Relaxed surfaces of Lu3C2 (P-3m1)

Miller indices refer to the conventional cell with roughly a = 3.5 Å, c = 9.0 Å. A slab's termination, or an adsorbate's site, needn't be the most stable one. Unless it was free, the lattice is the bulk crystal's, which may come from another functional.

A (0001) slab (4 C and 6 Lu atoms, net moment 0.6 μB), relaxed in r2SCAN+D4:
10
Lattice="3.5238 0 0 -1.7619 3.0517 0 0 0 28.9836" pbc="T T F"
Lu 1.762 1.017 7.586
C 0 2.034 8.612
Lu 0 0 10.217
C 1.762 1.017 11.67
Lu 0 2.034 12.824
Lu 1.762 1.017 16.16
C 0 2.034 17.313
Lu 0 0 18.767
C 1.762 1.017 20.372
Lu 0 2.034 21.398
